Relaxed structures: Pbcn Mo2C(111) on P21/c HfO2(111)

1 cell of Mo2C(111) on 1 of HfO2(111), with [10-1] along [1-10]; the film is strained by +3.5% and −4.2% in the plane and +0.7% along its normal. The learned potential PET-MAD placed the film on the substrate, for up to three pairs of terminations. DFT then relaxed up to 6 Å on each side of the interface, with the rest of the substrate held and the rest of the film rigid, and the same atoms of each slab alone.

The interface (16 C, 28 Hf, 32 Mo and 56 O atoms), relaxed in r2SCAN+rVV10:
132
Lattice="7.2577 0 0 -3.0792 6.7073 0 0 0 44.8" pbc="T T F"
O 6.05 1.411 6.791
O 3.15 2.099 7.05
O -2.011 6.27 7.102
O 1.466 5.434 7.306
Hf 3.311 6.417 7.731
Hf 2.819 0.131 7.8
Hf 5.031 2.633 7.981
Hf 1.735 3.395 8.063
O -0.323 3.401 8.436
O 3.644 4.27 8.387
O 4.726 0.867 8.914
O 1.789 1.541 9.041
O -0.544 5.865 9.57
O 3.813 6.518 9.768
O 1.659 4.09 9.991
O 5.049 3.1 10.188
Hf -0.353 4.079 10.506
Hf 3.553 4.56 10.627
Hf 1.497 0.549 10.784
Hf 5.364 1.019 10.901
O -0.002 1.998 11.225
O 3.383 0.969 11.418
O -1.891 5.281 11.628
O 2.544 5.975 11.884
O 3.06 3.529 12.338
O 0.246 4.245 12.598
O 5.3 1.898 12.827
O 1.431 0.823 13.007
Hf 3.329 1.791 13.368
Hf -0.057 2.284 13.453
Hf 2.095 4.954 13.601
Hf -1.291 5.447 13.686
O 0.607 6.415 14.048
O 3.996 5.34 14.227
O 1.792 2.993 14.457
O -1.022 3.709 14.716
O -0.514 1.234 15.149
O 3.93 1.95 15.408
O -1.353 6.31 15.637
O 2.035 5.235 15.817
Hf 3.934 6.203 16.179
Hf 0.547 6.696 16.264
Hf 5.778 2.659 16.412
Hf 2.392 3.152 16.496
O 4.29 4.12 16.858
O 0.421 3.045 17.038
O 5.475 0.698 17.267
O 2.662 1.414 17.526
O 0.09 5.646 17.96
O -2.724 6.363 18.219
O 2.33 4.016 18.448
O 5.719 2.941 18.628
Hf 0.359 3.908 18.99
Hf 4.231 4.401 19.074
Hf 2.204 0.365 19.223
Hf 6.075 0.858 19.307
O 0.716 1.826 19.669
O 4.105 0.751 19.849
O -1.178 5.11 20.078
O 3.266 5.827 20.337
O 3.798 3.369 20.79
O 0.964 4.08 21.02
O 6.019 1.665 21.272
O 2.16 0.665 21.47
Hf 4.047 1.627 21.809
Hf 0.647 2.122 21.891
Hf 2.8 4.818 22.03
Hf -0.591 5.263 22.137
O 1.3 6.213 22.527
O 4.653 5.279 22.678
O 2.507 2.899 22.9
O -0.408 3.5 23.062
O 0.295 1.117 23.64
O 4.613 1.739 23.841
O -0.624 5.975 24.177
O 2.731 5.163 24.489
Hf -2.597 6.069 24.642
Hf 1.168 6.613 24.767
Hf -0.761 2.505 24.869
Hf 3.059 3.005 24.943
O 5.008 3.945 25.052
O 1.065 3.131 25.378
O 6.196 0.639 25.801
O 3.157 1.236 25.899
Mo 2.815 5.49 26.858
Mo 5.113 4.182 27.124
Mo 0.888 3.838 27.355
C 1.076 1.763 27.894
Mo 3.169 1.856 27.905
C -0.527 5.225 27.867
Mo 6.242 1.665 28.19
Mo -1.988 6.523 28.622
C 4.725 3.026 28.733
C 3.107 6.396 28.69
Mo 0.925 6.303 28.951
Mo 3.214 4.379 29.257
Mo -0.997 4.084 29.763
Mo 1.14 2.422 29.957
Mo 4.242 2.09 30.568
Mo 6.432 0.212 30.74
C 4.28 0.068 30.983
C 2.712 3.424 31.039
Mo -0.952 6.666 31.197
Mo 1.268 4.825 31.644
C 0.67 1.351 31.737
C -0.87 4.71 31.787
Mo 4.248 4.592 32.003
Mo -0.819 2.7 32.26
Mo 2.206 2.414 32.794
Mo 4.405 0.663 33.044
Mo 0.165 0.361 33.54
Mo -0.714 5.186 33.833
C 5.936 1.717 34.054
C 4.419 5.086 34.068
Mo 2.289 4.949 34.192
Mo 4.488 3.115 34.638
C 2.34 2.982 34.805
C 0.816 6.294 34.806
Mo 0.213 2.832 35.008
Mo 2.418 0.96 35.3
Mo 5.402 0.694 35.827
Mo 4.633 5.664 36.111
Mo 0.353 5.362 36.623
Mo 2.472 3.389 36.818
Mo 5.485 3.241 37.181
C 0.354 3.39 37.161
C -1.122 6.663 37.257
Mo 0.409 1.375 37.432
Mo 3.453 1.224 37.83
C 3.997 4.493 37.819
C 5.589 1.328 37.985
Mo 2.648 5.962 38.014

The slab of P21/c HfO2(111) alone (28 Hf and 56 O atoms), relaxed in r2SCAN+rVV10:
84
Lattice="7.2577 0 0 -3.0792 6.7073 0 0 0 33.6" pbc="T T F"
O 6.05 1.411 7.253
O 3.15 2.099 7.512
O -2.011 6.27 7.564
O 1.466 5.434 7.768
Hf 3.311 6.417 8.193
Hf 2.819 0.131 8.262
Hf 5.031 2.633 8.443
Hf 1.735 3.395 8.524
O 3.644 4.27 8.849
O -0.323 3.401 8.898
O 4.726 0.867 9.376
O 1.789 1.541 9.503
O -0.544 5.865 10.032
O 3.813 6.518 10.23
O 1.659 4.09 10.453
O 5.049 3.1 10.649
Hf -0.353 4.079 10.968
Hf 3.553 4.56 11.089
Hf 1.497 0.549 11.245
Hf 5.364 1.019 11.363
O -0.002 1.998 11.687
O 3.383 0.969 11.88
O -1.891 5.281 12.09
O 2.544 5.975 12.346
O 3.06 3.529 12.8
O 0.246 4.245 13.059
O 5.3 1.898 13.289
O 1.431 0.823 13.469
Hf 3.329 1.791 13.83
Hf -0.057 2.284 13.915
Hf 2.095 4.954 14.063
Hf -1.291 5.447 14.148
O 0.607 6.415 14.509
O 3.996 5.34 14.689
O 1.792 2.993 14.918
O -1.022 3.709 15.178
O -0.514 1.234 15.611
O 3.93 1.95 15.87
O -1.353 6.31 16.099
O 2.035 5.235 16.279
Hf 3.934 6.203 16.641
Hf 0.547 6.696 16.726
Hf 5.778 2.659 16.874
Hf 2.392 3.152 16.958
O 4.29 4.12 17.32
O 0.421 3.045 17.5
O 5.475 0.698 17.729
O 2.662 1.414 17.988
O 0.09 5.646 18.422
O -2.724 6.363 18.681
O 2.33 4.016 18.91
O 5.719 2.941 19.09
Hf 0.359 3.908 19.452
Hf 4.231 4.401 19.536
Hf 2.204 0.365 19.684
Hf 6.075 0.858 19.769
O 0.716 1.826 20.131
O 4.105 0.751 20.311
O -1.178 5.11 20.54
O 3.266 5.827 20.799
O 3.775 3.379 21.248
O 0.961 4.08 21.506
O 6.017 1.694 21.716
O 2.146 0.649 21.909
Hf 4.039 1.634 22.236
Hf 0.646 2.101 22.349
Hf 2.774 4.798 22.508
Hf -0.578 5.281 22.625
O 1.285 6.261 22.95
O 4.672 5.258 23.137
O 2.511 2.831 23.366
O -0.383 3.498 23.564
O 0.339 1.101 24.079
O 4.674 1.789 24.222
O 2.688 5.08 24.739
O -0.612 5.971 24.687
Hf -2.663 5.957 25.068
Hf 4.381 0.016 25.152
Hf -0.668 2.52 25.33
Hf 3.027 2.939 25.397
O 4.872 3.924 25.82
O 1.083 3.086 26.01
O 6.261 0.547 26.079
O 3.363 1.241 26.338

The strained slab of Pbcn Mo2C(111) alone (16 C and 32 Mo atoms), relaxed in r2SCAN+rVV10:
48
Lattice="7.2577 0 0 -3.0792 6.7073 0 0 0 25.6" pbc="T T F"
Mo 2.859 5.274 7.225
Mo 5.17 4.079 7.504
Mo 0.929 3.765 7.977
C 1.011 1.678 8.125
C -0.533 5.232 8.085
Mo 3.068 1.802 8.272
Mo 6.222 1.621 8.578
Mo -2.012 6.463 8.914
C 3.058 6.347 8.964
C 4.687 2.952 9.051
Mo 0.911 6.209 9.279
Mo 3.198 4.329 9.56
Mo -1.025 4.05 10.091
Mo 1.156 2.334 10.323
Mo 4.161 2.001 10.849
Mo 6.364 0.13 11.077
C 1.143 6.694 11.325
C 2.683 3.362 11.379
Mo -1.007 6.587 11.513
Mo 1.212 4.742 11.971
C 0.622 1.265 12.081
C -0.923 4.631 12.122
Mo 4.197 4.507 12.339
Mo -0.87 2.615 12.582
Mo 2.157 2.337 13.124
Mo 4.357 0.587 13.374
Mo 0.116 0.284 13.87
Mo -0.763 5.11 14.163
C 5.887 1.641 14.384
C 4.37 5.009 14.398
Mo 2.24 4.872 14.522
Mo 4.44 3.038 14.969
C 2.291 2.905 15.136
C 0.767 6.217 15.136
Mo 0.164 2.756 15.339
Mo 2.369 0.883 15.63
Mo 5.353 0.617 16.157
Mo 4.584 5.587 16.441
Mo 0.304 5.285 16.953
Mo 2.424 3.312 17.148
Mo 5.436 3.164 17.511
C 0.305 3.313 17.491
C -1.171 6.586 17.587
Mo 0.36 1.298 17.762
C 3.948 4.416 18.149
Mo 3.404 1.147 18.16
C 5.54 1.251 18.315
Mo 2.6 5.885 18.344

The interface (16 C, 28 Hf, 32 Mo and 56 O atoms), relaxed in r2SCAN+rVV10:
132
Lattice="7.2577 0 0 -3.0792 6.7073 0 0 0 44.8" pbc="T T F"
O 6.05 1.411 6.632
O 3.15 2.099 6.891
O -2.011 6.27 6.944
O 1.466 5.434 7.147
Hf 2.819 0.131 7.641
Hf 3.311 6.417 7.573
Hf 5.031 2.633 7.823
Hf 1.735 3.395 7.904
O 3.644 4.27 8.229
O -0.323 3.401 8.277
O 4.726 0.867 8.756
O 1.789 1.541 8.883
O -0.544 5.865 9.412
O 3.813 6.518 9.609
O 1.659 4.09 9.833
O 5.049 3.1 10.029
Hf -0.353 4.079 10.348
Hf 3.553 4.56 10.469
Hf 1.497 0.549 10.625
Hf 5.364 1.019 10.742
O -0.002 1.998 11.067
O 3.383 0.969 11.26
O -1.891 5.281 11.47
O 2.544 5.975 11.726
O 3.06 3.529 12.18
O 0.246 4.245 12.439
O 5.3 1.898 12.668
O 1.431 0.823 12.848
Hf 3.329 1.791 13.21
Hf -0.057 2.284 13.295
Hf 2.095 4.954 13.443
Hf -1.291 5.447 13.527
O 0.607 6.415 13.889
O 3.996 5.34 14.069
O 1.792 2.993 14.298
O -1.022 3.709 14.557
O -0.514 1.234 14.991
O 3.93 1.95 15.25
O -1.353 6.31 15.479
O 2.035 5.235 15.659
Hf 3.934 6.203 16.021
Hf 0.547 6.696 16.105
Hf 5.778 2.659 16.254
Hf 2.392 3.152 16.338
O 4.29 4.12 16.7
O 0.421 3.045 16.88
O 5.475 0.698 17.109
O 2.662 1.414 17.368
O 0.09 5.646 17.802
O -2.724 6.363 18.061
O 2.33 4.016 18.29
O 5.719 2.941 18.47
Hf 0.359 3.908 18.831
Hf 4.231 4.401 18.916
Hf 2.204 0.365 19.064
Hf 6.075 0.858 19.149
O 0.716 1.826 19.511
O 4.105 0.751 19.69
O -1.178 5.11 19.92
O 3.266 5.827 20.179
O 3.803 3.37 20.628
O 0.961 4.066 20.888
O 6.025 1.669 21.117
O 2.146 0.662 21.293
Hf 4.045 1.622 21.637
Hf 0.646 2.118 21.74
Hf 2.803 4.807 21.883
Hf -0.589 5.271 21.986
O 1.291 6.254 22.335
O 4.687 5.282 22.506
O 2.54 2.839 22.735
O -0.425 3.498 22.95
O 0.331 1.143 23.507
O 4.666 1.802 23.681
O -0.637 6.01 23.991
O 2.764 5.108 24.069
Hf -2.644 6.068 24.47
Hf 1.23 6.595 24.564
Hf 3.147 2.997 24.736
Hf -0.739 2.529 24.755
O 1.157 3.222 25.078
O 4.962 3.986 25.132
O 6.172 0.58 25.439
O 3.222 1.222 25.699
Mo 0.906 4.239 26.761
Mo -1.988 4.545 27.202
C -0.609 2.946 27.336
C -2.153 6.638 27.277
Mo 2.955 6.519 27.395
Mo 3.066 0.076 27.553
Mo 0.887 1.784 28.253
C 3.007 1.969 28.273
C 1.399 5.413 28.341
Mo 5.115 2.048 28.523
Mo 2.971 3.988 28.614
Mo -0.149 4.23 29.24
Mo -2.314 5.981 29.446
Mo 1.928 6.263 30.12
Mo 2.803 1.435 30.336
C 4.952 1.582 30.54
C 3.442 4.875 30.486
Mo -0.155 1.695 30.728
Mo 4.889 3.539 31.17
C 1.281 0.275 31.293
C -0.236 3.652 31.299
Mo 1.925 3.777 31.512
Mo -0.281 5.656 31.787
Mo 3.92 5.93 32.32
Mo 4.799 0.973 32.57
Mo 1.778 1.268 33.073
Mo -0.426 3.159 33.35
C 1.705 3.272 33.554
C 0.186 6.622 33.587
Mo 3.837 3.393 33.752
Mo 1.645 5.231 34.173
C 5.317 2.05 34.335
C 3.784 5.358 34.346
Mo -1.344 5.501 34.552
Mo 6.794 0.671 34.814
Mo 3.809 0.946 35.351
Mo 1.611 2.691 35.577
Mo 5.743 2.991 36.181
Mo 3.623 4.89 36.38
C 0.012 1.625 36.624
C -1.557 4.954 36.731
Mo 0.567 5.056 36.744
Mo 1.569 0.247 37.022
Mo 5.701 0.446 37.393
C 3.641 0.247 37.51
C 2.152 3.909 37.489
Mo 3.443 2.294 37.644
Mo 0.691 2.673 38.139

The strained slab of Pbcn Mo2C(111) alone (16 C and 32 Mo atoms), relaxed in r2SCAN+rVV10:
48
Lattice="7.2577 0 0 -3.0792 6.7073 0 0 0 25.6" pbc="T T F"
Mo 0.817 4.373 7.085
Mo -1.934 4.764 7.612
C 0.962 0.115 7.722
C -0.632 3.114 7.68
Mo 3.077 6.67 7.883
Mo 3.043 0.129 8.192
Mo 0.956 2.009 8.537
C 3.079 2.127 8.495
C 1.49 5.451 8.57
Mo 5.15 2.216 8.863
Mo 3.022 4.098 9.01
Mo -0.098 4.383 9.646
Mo -2.251 6.1 9.885
Mo 2.013 6.39 10.411
Mo 2.889 1.562 10.677
C 5.022 1.7 10.886
C 3.487 4.986 10.868
Mo -0.093 1.823 11.073
Mo 4.956 3.654 11.532
C 1.35 0.426 11.66
C -0.17 3.774 11.675
Mo 1.982 3.898 11.876
Mo -0.23 5.78 12.15
Mo 3.985 6.054 12.679
Mo 4.864 1.097 12.93
Mo 1.843 1.392 13.432
Mo -0.361 3.283 13.71
C 3.331 0.038 13.946
C 1.77 3.396 13.913
Mo 3.902 3.517 14.111
Mo 1.71 5.355 14.532
C 5.382 2.174 14.694
C 3.849 5.482 14.706
Mo -1.279 5.625 14.912
Mo 6.859 0.795 15.173
Mo 3.874 1.07 15.711
Mo 1.676 2.814 15.937
Mo 5.808 3.115 16.541
Mo 3.688 5.014 16.739
C 0.076 1.749 16.984
C -1.492 5.078 17.09
Mo 0.632 5.179 17.104
Mo 1.634 0.371 17.381
Mo 5.766 0.57 17.753
C 2.217 4.033 17.849
C 3.706 0.371 17.87
Mo 3.508 2.418 18.004
Mo 0.756 2.797 18.499

The interface (16 C, 28 Hf, 32 Mo and 56 O atoms), relaxed in r2SCAN+rVV10:
132
Lattice="7.2577 0 0 -3.0792 6.7073 0 0 0 44.8" pbc="T T F"
O 6.05 1.411 6.597
O 3.15 2.099 6.856
O -2.011 6.27 6.909
O 1.466 5.434 7.112
Hf 3.311 6.417 7.538
Hf 2.819 0.131 7.606
Hf 5.031 2.633 7.787
Hf 1.735 3.395 7.869
O -0.323 3.401 8.242
O 3.644 4.27 8.194
O 4.726 0.867 8.721
O 1.789 1.541 8.848
O -0.544 5.865 9.376
O 3.813 6.518 9.574
O 1.659 4.09 9.798
O 5.049 3.1 9.994
Hf -0.353 4.079 10.313
Hf 3.553 4.56 10.434
Hf 1.497 0.549 10.59
Hf 5.364 1.019 10.707
O -0.002 1.998 11.031
O 3.383 0.969 11.224
O -1.891 5.281 11.435
O 2.544 5.975 11.69
O 3.06 3.529 12.145
O 0.246 4.245 12.404
O 5.3 1.898 12.633
O 1.431 0.823 12.813
Hf 3.329 1.791 13.175
Hf -0.057 2.284 13.259
Hf 2.095 4.954 13.408
Hf -1.291 5.447 13.492
O 0.607 6.415 13.854
O 3.996 5.34 14.034
O 1.792 2.993 14.263
O -1.022 3.709 14.522
O -0.514 1.234 14.956
O 3.93 1.95 15.215
O -1.353 6.31 15.444
O 2.035 5.235 15.624
Hf 3.934 6.203 15.986
Hf 0.547 6.696 16.07
Hf 5.778 2.659 16.218
Hf 2.392 3.152 16.303
O 4.29 4.12 16.665
O 0.421 3.045 16.845
O 5.475 0.698 17.074
O 2.662 1.414 17.333
O 0.09 5.646 17.766
O -2.724 6.363 18.025
O 2.33 4.016 18.255
O 5.719 2.941 18.434
Hf 0.359 3.908 18.796
Hf 4.231 4.401 18.881
Hf 2.204 0.365 19.029
Hf 6.075 0.858 19.113
O 0.716 1.826 19.475
O 4.105 0.751 19.655
O -1.178 5.11 19.884
O 3.266 5.827 20.143
O 3.783 3.375 20.587
O 0.955 4.066 20.848
O 6.022 1.709 21.076
O 2.145 0.657 21.265
Hf 4.039 1.64 21.589
Hf 0.646 2.117 21.72
Hf 2.804 4.797 21.852
Hf -0.593 5.263 21.953
O 1.306 6.25 22.267
O 4.683 5.247 22.485
O 2.521 2.851 22.712
O -0.316 3.538 22.983
O 0.329 1.131 23.466
O 4.65 1.797 23.582
O -0.621 6.025 23.951
O 2.735 5.086 24.1
Hf 1.271 6.631 24.399
Hf -2.625 6.077 24.45
Hf 3.108 2.965 24.728
Hf -0.61 2.583 24.802
O 4.993 3.982 25.048
O 1.243 2.988 25.331
O 6.13 0.594 25.359
O 3.355 1.166 25.643
C -2.06 6.634 27.014
Mo -2.025 4.527 27.052
C -0.671 3.038 27.241
Mo 2.995 6.606 27.297
Mo 3.116 0.113 27.517
Mo 0.864 1.88 27.897
C 1.494 5.314 27.858
C 2.976 2.046 28.091
Mo 5.097 2.062 28.379
Mo 3.035 4.052 28.461
Mo 0.009 4.323 28.988
Mo -2.318 6.111 29.18
Mo 1.901 6.28 29.853
Mo 2.804 1.501 30.131
C 3.436 4.96 30.284
C 4.939 1.614 30.359
Mo -0.165 1.745 30.495
Mo 4.891 3.61 30.934
C -0.232 3.708 31.033
C 1.285 0.341 31.064
Mo 1.907 3.813 31.286
Mo -0.314 5.692 31.573
Mo 3.947 5.989 32.077
Mo 4.798 1.022 32.342
Mo 1.773 1.299 32.868
Mo -0.419 3.2 33.109
C 1.703 3.32 33.332
C 0.192 6.665 33.368
Mo 3.83 3.45 33.514
Mo 1.651 5.286 33.963
C 5.298 2.073 34.059
C 3.789 5.399 34.136
Mo -1.336 5.568 34.37
Mo 6.785 0.711 34.574
Mo 3.795 1.016 35.123
Mo 1.597 2.765 35.356
Mo 5.814 3.053 35.855
Mo 3.539 4.961 36.196
C 0.052 1.661 36.368
C -1.548 5.068 36.46
Mo 0.638 5.197 36.57
Mo 1.61 0.346 36.836
Mo 5.717 0.541 37.17
C 3.656 0.411 37.318
C 2.085 3.885 37.308
Mo 3.576 2.483 37.499
Mo 0.472 2.824 37.922
Mo -1.741 4.05 38.204

The strained slab of Pbcn Mo2C(111) alone (16 C and 32 Mo atoms), relaxed in r2SCAN+rVV10:
48
Lattice="7.2577 0 0 -3.0792 6.7073 0 0 0 25.6" pbc="T T F"
C 0.952 0.201 7.292
Mo -1.983 4.823 7.261
C -0.65 3.312 7.377
Mo 6.066 0.093 7.488
Mo 3.029 0.248 7.835
C 1.489 5.495 7.937
Mo 0.84 2.118 8.079
C 2.97 2.269 8.085
Mo 5.066 2.311 8.451
Mo 2.976 4.235 8.621
Mo -0.013 4.569 9.137
Mo -2.29 6.262 9.442
Mo 2.001 6.525 9.94
Mo 2.829 1.691 10.241
C 3.456 5.136 10.446
C 4.948 1.841 10.458
Mo -0.152 1.956 10.599
Mo 4.926 3.805 11.099
C 1.293 0.57 11.224
C -0.2 3.917 11.176
Mo 1.938 4.025 11.414
Mo -0.307 5.893 11.713
Mo 3.941 6.202 12.221
Mo 4.821 1.231 12.477
Mo 1.796 1.508 13.004
Mo -0.395 3.409 13.244
C 3.294 0.167 13.503
C 1.726 3.529 13.467
Mo 3.853 3.659 13.649
Mo 1.674 5.495 14.098
C 5.321 2.283 14.194
C 3.812 5.608 14.272
Mo -1.313 5.777 14.505
Mo 6.808 0.92 14.709
Mo 3.818 1.226 15.258
Mo 1.62 2.974 15.491
Mo -1.421 3.262 15.99
Mo 3.562 5.17 16.332
C 0.075 1.87 16.503
C -1.525 5.277 16.595
Mo 0.661 5.407 16.705
Mo 1.633 0.555 16.971
Mo 5.74 0.75 17.305
C 2.108 4.095 17.443
C 3.679 0.62 17.453
Mo 3.599 2.692 17.634
Mo 0.495 3.033 18.057
Mo -1.718 4.26 18.339
